Relaxed surfaces of Bi3Y7O10Cl10 (Pm)

Miller indices refer to the conventional cell with roughly a = 19.1 Å, b = 3.8 Å, c = 11.3 Å, beta = 132.7°. A slab's termination, or an adsorbate's site, needn't be the most stable one. Unless it was free, the lattice is the bulk crystal's, which may come from another functional.

A (001) slab (6 Bi, 20 Cl, 20 O and 14 Y atoms), relaxed in r2SCAN with the first 20 atoms held:
60
Lattice="3.8304 0 0 0 19.2732 0 0 0 28.1734" pbc="T T F"
Y 0 1.889 11.284
Y 0 17.386 11.286
Y 0 13.564 11.461
Bi 0 5.714 11.561
Bi 0 9.716 11.625
Cl 1.915 19.268 12.683
Cl 1.915 3.533 12.835
Cl 1.915 15.536 12.814
Cl 1.915 11.853 12.935
Cl 1.915 7.713 13.142
Cl 0 5.604 15.031
Cl 0 9.83 15.053
Cl 0 13.444 15.147
Cl 0 1.842 15.155
Cl 0 17.618 15.156
Y 1.915 7.721 16.342
Y 1.915 11.598 16.432
Y 1.915 3.859 16.484
Bi 1.915 15.477 16.542
Y 1.915 0.062 16.565
Cl 0 1.94 7.573
Cl 0 5.52 7.64
Cl 0 17.322 7.564
Cl 0 9.979 7.72
Cl 0 13.507 7.699
Y 1.915 19.268 8.998
Y 1.915 3.858 9.052
Y 1.915 15.414 9.105
Bi 1.915 7.744 9.153
Y 1.915 11.615 9.178
O 0 0.006 10.119
O 1.915 1.941 10.114
O 1.915 17.362 10.146
O 0 15.431 10.237
O 0 3.908 10.258
O 1.915 5.842 10.324
O 0 7.726 10.34
O 1.915 13.509 10.281
O 1.915 9.61 10.38
O 0 11.557 10.38
O 1.915 5.822 17.508
O 0 7.735 17.456
O 1.915 9.662 17.486
O 0 3.878 17.622
O 0 11.639 17.634
O 1.915 1.958 17.655
O 1.915 13.558 17.708
O 0 15.466 17.75
O 1.915 17.356 17.785
O 0 19.271 17.769
Y 0 5.836 18.659
Y 0 9.622 18.664
Y 0 2.012 18.838
Bi 0 13.455 18.944
Bi 0 17.43 19.015
Cl 1.915 7.681 20.084
Cl 1.915 4.027 20.185
Cl 1.915 11.201 20.231
Cl 1.915 0.43 20.381
Cl 1.915 15.405 20.397
